Relaxed structures from a DFT study of these cases:
- bis(ethylcyclopentadienyl)ruthenium adsorbed on a full inhibitor layer of butanethiol (bound by BuSH → C4H9S* + ½ H2; 5.7 per nm²) on bare Ru(0001)
- the reaction Ru(EtCp)2 → C14H17Ru* + H* (by C-H scission; Ru(EtCp)2 = bis(ethylcyclopentadienyl)ruthenium) at a full inhibitor layer of butanethiol (bound by BuSH → C4H9S* + ½ H2; 5.7 per nm²) on bare Ru(0001)
- the reaction [C4H9S]* + Ru(EtCp)2 → EtCp* + [C4H9S]Ru(EtCp) (Ru(EtCp)2 = bis(ethylcyclopentadienyl)ruthenium) at a full inhibitor layer of butanethiol (bound by BuSH → C4H9S* + ½ H2; 5.7 per nm²) on bare Ru(0001)
- bis(ethylcyclopentadienyl)ruthenium adsorbed on a full inhibitor layer of butanethiol (bound by BuSH → C4H9S* + ½ H2; 5.7 per nm²), less one molecule per cell, on bare Ru(0001)
- the reaction Ru(EtCp)2 → C14H17Ru* + H* (by C-H scission; Ru(EtCp)2 = bis(ethylcyclopentadienyl)ruthenium) at a full inhibitor layer of butanethiol (bound by BuSH → C4H9S* + ½ H2; 5.7 per nm²), less one molecule per cell, on bare Ru(0001)
- the reaction [C4H9S]* + Ru(EtCp)2 → EtCp* + [C4H9S]Ru(EtCp) (Ru(EtCp)2 = bis(ethylcyclopentadienyl)ruthenium) at a full inhibitor layer of butanethiol (bound by BuSH → C4H9S* + ½ H2; 5.7 per nm²), less one molecule per cell, on bare Ru(0001)

They can include metastable forms and reference structures, such as a clean host or a free molecule. Learned potentials proposed many of the starting structures, and made any amorphous part.

A slab (C46H90Ru101S8), relaxed in r2SCAN+rVV10 with the first 50 atoms held:
245
Lattice="13.485 0 0 -6.7425 11.6784 0 0 0 32.5" pbc="T T F"
Ru 0 1.557 6
Ru 2.697 1.557 6
Ru 5.394 1.557 6
Ru 8.091 1.557 6
Ru 10.788 1.557 6
Ru -1.349 3.893 6
Ru 1.348 3.893 6
Ru 4.045 3.893 6
Ru 6.742 3.893 6
Ru 9.439 3.893 6
Ru -2.697 6.229 6
Ru 0 6.229 6
Ru 2.697 6.229 6
Ru 5.394 6.229 6
Ru 8.091 6.229 6
Ru -4.046 8.564 6
Ru -1.349 8.564 6
Ru 1.348 8.564 6
Ru 4.045 8.564 6
Ru 6.742 8.564 6
Ru -5.394 10.9 6
Ru -2.697 10.9 6
Ru 0 10.9 6
Ru 2.697 10.9 6
Ru 5.394 10.9 6
Ru 1.348 0.779 8.126
Ru 4.045 0.779 8.126
Ru 6.742 0.779 8.126
Ru 9.439 0.779 8.126
Ru 12.136 0.779 8.126
Ru 0 3.114 8.126
Ru 2.697 3.114 8.126
Ru 5.394 3.114 8.126
Ru 8.091 3.114 8.126
Ru 10.788 3.114 8.126
Ru -1.349 5.45 8.126
Ru 1.348 5.45 8.126
Ru 4.045 5.45 8.126
Ru 6.742 5.45 8.126
Ru 9.439 5.45 8.126
Ru -2.697 7.786 8.126
Ru 0 7.786 8.126
Ru 2.697 7.786 8.126
Ru 5.394 7.786 8.126
Ru 8.091 7.786 8.126
Ru -4.046 10.121 8.126
Ru -1.349 10.121 8.126
Ru 1.348 10.121 8.126
Ru 4.045 10.121 8.126
Ru 6.742 10.121 8.126
Ru 5.386 1.555 10.228
Ru 8.092 1.554 10.224
Ru 10.788 1.561 10.235
Ru -1.361 3.899 10.248
Ru 1.355 3.886 10.246
Ru 6.736 3.899 10.245
Ru 9.443 3.896 10.249
Ru -2.702 6.243 10.228
Ru -0.009 6.231 10.235
Ru 5.399 6.235 10.245
Ru 8.088 6.226 10.243
Ru -4.044 8.571 10.223
Ru 4.051 8.562 10.236
Ru 0.008 10.903 10.239
Ru 2.697 10.907 10.214
Ru 0.019 1.546 10.267
Ru 2.68 1.55 10.278
Ru 4.038 3.895 10.259
Ru 2.701 6.237 10.277
Ru -1.349 8.553 10.251
Ru 1.359 8.558 10.262
Ru 6.733 8.566 10.256
Ru -5.386 10.906 10.261
Ru -2.705 10.902 10.269
Ru 5.399 10.9 10.25
Ru 12.149 0.742 12.323
Ru 4.072 0.779 12.347
Ru 6.783 0.779 12.291
Ru 9.443 0.764 12.282
Ru 5.413 3.118 12.304
Ru 10.78 3.099 12.317
Ru -0.012 3.152 12.301
Ru 2.701 3.165 12.339
Ru 8.087 3.154 12.3
Ru 4.05 5.428 12.329
Ru 9.418 5.424 12.319
Ru -1.351 5.459 12.303
Ru 1.328 5.474 12.303
Ru 6.739 5.471 12.278
Ru -2.695 7.762 12.314
Ru 0.017 7.819 12.332
Ru 2.703 7.778 12.337
Ru 8.051 7.763 12.306
Ru -1.332 10.112 12.301
Ru 1.342 10.129 12.308
Ru 4.04 10.113 12.292
Ru 6.727 10.151 12.286
Ru 5.423 7.781 12.35
Ru -4.049 10.114 12.367
Ru 1.289 0.81 12.46
H -4.016 11.674 13.331
S 5.481 1.487 14.019
S -4.094 8.477 13.981
S 10.713 1.514 14.071
S -0.225 4.633 14.123
S 4.178 8.674 14.094
S 0.149 9.312 14.131
S 3.594 4.259 14.305
S 8.678 4.322 14.273
C 1.015 1.255 14.583
H -0.025 1.542 14.747
H 1.615 2.16 14.721
H 7.243 6.12 15.112
H 8.635 1.388 15.249
H 2.364 6.155 15.205
H 6.489 4.526 15.311
H -2.211 4.218 15.389
C 7.424 5.084 15.413
H 5.185 10.421 15.396
C 9.644 1.073 15.527
H 1.921 8.556 15.531
H 2.925 11.659 15.549
C 2.673 5.187 15.605
H -2.678 10.138 15.599
H -4.312 11.604 15.591
C 1.401 0.272 15.705
C -1.165 4.317 15.688
C 0.866 8.741 15.748
C 4.728 9.472 15.694
H -5.985 11.065 15.676
H 5.774 0.025 15.845
C 5.274 0.995 15.777
H 1.782 4.604 15.843
H 6.489 8.285 15.785
C -4.079 8.549 15.804
H 4.202 0.843 15.913
H 0.389 7.781 15.959
H -0.799 3.357 16.063
H -1.969 8.63 16.125
H -4.988 9.078 16.097
H -4.133 7.515 16.154
H 3.808 9.679 16.248
H -1.228 6.382 16.262
C -2.838 9.282 16.262
H 4.55 5.71 16.506
C 5.679 8.58 16.462
H 6.882 2.174 16.583
H 1.116 10.69 16.633
H 5.31 2.949 16.662
C -0.958 5.419 16.71
H 5.156 7.658 16.733
C 10.127 1.693 16.818
C 5.82 1.987 16.781
H 9.949 2.772 16.79
C 8.01 4.99 16.815
C 3.572 5.331 16.821
H 8.971 5.517 16.83
H 11.207 1.568 16.901
H 3.013 2.363 16.948
C 0.651 9.729 16.879
C 1.209 1.059 16.973
H 8.246 3.943 17.038
H 0.105 5.475 16.963
H -0.419 9.921 16.982
H 3.756 4.345 17.261
C 2.041 2.15 17.366
H 2.998 7.279 17.493
H 6.854 10.107 17.453
H 6.783 6.544 17.637
H 12.657 0.492 17.673
C 0 1.181 17.725
C 6.254 9.233 17.723
C -2.953 9.745 17.706
H -3.849 10.366 17.818
H 8.356 1.229 17.944
C 7.105 5.537 17.908
H -2.733 5.706 17.913
C 2.971 6.254 17.873
H -2.112 10.405 17.935
C 9.436 1.074 18.028
H 6.197 4.93 17.954
C -1.777 5.182 17.99
H 1.909 6.017 18.001
H 2.838 11.666 18.003
H -2.028 4.121 18.066
C 5.62 1.438 18.192
H 6.955 8.53 18.188
C 1.186 9.199 18.211
H 2.281 9.194 18.19
H 6.158 0.487 18.27
H 4.56 1.203 18.332
C 1.328 2.982 18.278
H 0.884 8.152 18.317
H 4.539 10.414 18.356
C 0.051 2.38 18.507
H -2.122 7.923 18.495
H -3.879 7.979 18.555
H 1.695 3.899 18.713
C -2.974 8.579 18.68
C 5.205 9.641 18.747
H 4.584 8.79 19.041
H 7.115 2.69 19.148
H 4.729 6.435 19.136
Ru 1.561 1.059 19.239
H -0.722 2.753 19.16
C 3.672 6.172 19.221
H -0.696 6.646 19.188
C 6.08 2.375 19.297
H 5.462 3.277 19.333
C -1.053 5.616 19.259
C 7.779 5.565 19.273
H 8.645 6.232 19.272
C 9.937 1.623 19.357
H 9.857 2.714 19.387
H -0.18 4.989 19.443
C 0.704 9.979 19.428
H 1.001 11.028 19.38
H 10.987 1.362 19.516
H -0.386 9.945 19.507
H 8.136 4.574 19.561
H 3.62 5.156 19.626
H 5.675 10.045 19.645
H -2.931 8.897 19.722
H -2.714 11.241 19.888
H 3.216 6.844 19.953
H -5.058 9.884 19.954
H -1.704 5.554 20.135
H 7.096 5.909 20.054
H 9.365 1.223 20.197
H 6.02 1.89 20.275
H 1.115 9.559 20.348
C -3.641 11.585 20.317
C -4.876 10.871 20.351
C 0.911 0.013 21.022
C 2.907 1.162 20.961
H 1.522 4.004 20.96
H 3.658 1.926 21.089
H 6.624 11.439 21.228
C 1.546 1.24 21.403
H -0.155 2.381 21.938
C 1.545 3.707 22.009
C 0.907 2.336 22.197
H 2.588 3.708 22.332
H 1.018 4.464 22.592
H 0.948 2.063 23.259

A slab (C32H72Ru100S8), relaxed in r2SCAN+rVV10 with the first 50 atoms held:
212
Lattice="13.485 0 0 -6.7425 11.6784 0 0 0 27.5" pbc="T T F"
Ru 0 1.557 6
Ru 2.697 1.557 6
Ru 5.394 1.557 6
Ru 8.091 1.557 6
Ru 10.788 1.557 6
Ru -1.349 3.893 6
Ru 1.348 3.893 6
Ru 4.045 3.893 6
Ru 6.742 3.893 6
Ru 9.439 3.893 6
Ru -2.697 6.229 6
Ru 0 6.229 6
Ru 2.697 6.229 6
Ru 5.394 6.229 6
Ru 8.091 6.229 6
Ru -4.046 8.564 6
Ru -1.349 8.564 6
Ru 1.348 8.564 6
Ru 4.045 8.564 6
Ru 6.742 8.564 6
Ru -5.394 10.9 6
Ru -2.697 10.9 6
Ru 0 10.9 6
Ru 2.697 10.9 6
Ru 5.394 10.9 6
Ru 1.348 0.779 8.126
Ru 4.045 0.779 8.126
Ru 6.742 0.779 8.126
Ru 9.439 0.779 8.126
Ru 12.136 0.779 8.126
Ru 0 3.114 8.126
Ru 2.697 3.114 8.126
Ru 5.394 3.114 8.126
Ru 8.091 3.114 8.126
Ru 10.788 3.114 8.126
Ru -1.349 5.45 8.126
Ru 1.348 5.45 8.126
Ru 4.045 5.45 8.126
Ru 6.742 5.45 8.126
Ru 9.439 5.45 8.126
Ru -2.697 7.786 8.126
Ru 0 7.786 8.126
Ru 2.697 7.786 8.126
Ru 5.394 7.786 8.126
Ru 8.091 7.786 8.126
Ru -4.046 10.121 8.126
Ru -1.349 10.121 8.126
Ru 1.348 10.121 8.126
Ru 4.045 10.121 8.126
Ru 6.742 10.121 8.126
Ru 5.385 1.558 10.237
Ru 8.092 1.555 10.236
Ru 10.791 1.56 10.23
Ru -1.357 3.891 10.246
Ru 6.737 3.901 10.247
Ru -2.703 6.244 10.23
Ru -0.006 6.229 10.236
Ru 5.399 6.233 10.248
Ru 8.091 6.227 10.246
Ru -4.046 8.573 10.233
Ru 4.052 8.562 10.235
Ru 0.006 10.906 10.247
Ru 2.7 10.907 10.22
Ru 0.009 1.547 10.256
Ru 2.683 1.558 10.261
Ru 1.356 3.887 10.254
Ru 4.041 3.892 10.258
Ru 9.446 3.894 10.252
Ru 2.699 6.231 10.277
Ru -1.353 8.555 10.259
Ru 1.357 8.557 10.26
Ru 6.739 8.563 10.259
Ru -5.387 10.907 10.258
Ru -2.703 10.904 10.255
Ru 5.395 10.9 10.256
Ru 12.187 0.738 12.346
Ru 1.349 0.773 12.311
Ru 4.02 0.766 12.331
Ru 6.79 0.778 12.305
Ru 9.452 0.76 12.292
Ru 0.01 3.127 12.319
Ru 5.413 3.11 12.315
Ru 10.79 3.089 12.32
Ru 8.089 3.157 12.31
Ru 4.048 5.421 12.332
Ru 9.429 5.422 12.314
Ru -1.354 5.45 12.3
Ru 1.331 5.469 12.309
Ru 6.739 5.473 12.281
Ru -2.692 7.759 12.325
Ru 0.009 7.818 12.329
Ru 2.698 7.774 12.336
Ru 8.062 7.773 12.319
Ru -1.35 10.119 12.305
Ru 1.344 10.13 12.313
Ru 4.043 10.107 12.295
Ru -4.057 10.162 12.349
Ru 6.752 10.155 12.287
Ru 2.692 3.139 12.364
Ru 5.426 7.773 12.354
S 5.423 1.495 14.001
S -4.097 8.562 14.004
S 10.756 1.489 14.061
S -0.199 4.618 14.092
S 4.112 8.626 14.069
S 0.074 9.339 14.095
S 3.582 4.253 14.311
S 8.745 4.331 14.273
H 7.463 6.26 15.032
H 2.349 6.142 15.227
H 8.824 1.621 15.417
H -2.02 3.878 15.418
H 6.611 4.742 15.374
C 7.585 5.237 15.401
H 4.871 10.444 15.412
H 9.572 0.019 15.513
C 9.766 1.091 15.581
C 2.637 5.162 15.614
H -2.864 10.404 15.61
C -1.014 4.203 15.692
H 1.611 8.438 15.659
C 4.492 9.458 15.694
C 5.037 1.315 15.788
H 1.73 4.587 15.809
H 6.326 8.398 15.832
C 0.582 8.787 15.782
C -4.352 8.908 15.797
H -5.264 9.509 15.824
H 3.959 1.485 15.857
H 5.246 0.264 15.998
H -0.047 7.922 16.007
H -0.459 3.35 16.093
H -1.662 6.17 16.235
H 3.533 9.574 16.207
H -4.53 7.948 16.287
C -3.171 9.67 16.362
H 6.889 2.12 16.527
H 5.558 3.269 16.49
C 5.511 8.688 16.505
H -2.328 8.981 16.491
H 4.474 5.676 16.601
H 1.005 10.757 16.557
C 5.814 2.229 16.71
C -1.036 5.371 16.654
H 9.235 5.621 16.709
C 8.221 5.205 16.783
H -0.027 5.784 16.759
C 0.446 9.86 16.846
C 10.423 1.488 16.885
H 10.601 2.567 16.89
C 3.491 5.268 16.865
H 5.071 7.757 16.877
H -0.603 10.162 16.919
H 11.402 1.004 16.984
H 8.348 4.161 17.1
H 3.671 4.265 17.271
H 6.478 10.447 17.279
H 7.324 7.008 17.51
H 2.742 7.161 17.538
H -4.378 11.011 17.521
C 6.058 9.512 17.671
C -3.493 10.383 17.675
C 7.436 5.971 17.837
H 8.536 1.545 17.903
H -2.599 4.643 17.946
H 6.422 5.566 17.898
C 2.84 6.143 17.93
H -2.675 11.07 17.912
C -1.555 4.962 18.031
H 9.39 0.036 18.087
C 9.532 1.121 18.067
H 1.818 5.791 18.113
H 6.893 8.972 18.127
C 5.489 1.896 18.166
C 0.913 9.347 18.21
H 2.006 9.268 18.217
H 4.401 1.921 18.301
H 5.795 0.864 18.367
H -0.997 4.086 18.383
H 0.538 8.328 18.351
H 4.217 10.442 18.351
H -4.487 8.705 18.646
H -1.948 6.985 18.684
C 5.023 9.822 18.743
C -3.714 9.447 18.854
H 5.792 3.854 19.047
C -1.442 6.088 19.048
H 7.232 2.839 19.052
H 4.639 6.503 19.091
H -2.796 8.903 19.093
H 4.577 8.904 19.132
C 6.146 2.829 19.172
C 8.102 5.933 19.206
C 3.612 6.16 19.242
H -0.396 6.35 19.226
H 9.109 6.356 19.16
H 0.797 11.243 19.272
C 10.082 1.602 19.402
H 10.157 2.693 19.421
H -0.645 10.24 19.422
C 0.447 10.214 19.373
H 11.083 1.2 19.581
H 8.193 4.908 19.573
H 5.47 10.359 19.583
H 3.662 5.159 19.678
H -4.015 9.995 19.75
H 7.536 6.503 19.946
H -1.888 5.818 20.007
H 3.144 6.82 19.976
H 9.445 1.295 20.234
H 5.929 2.524 20.198
H 0.814 9.829 20.327
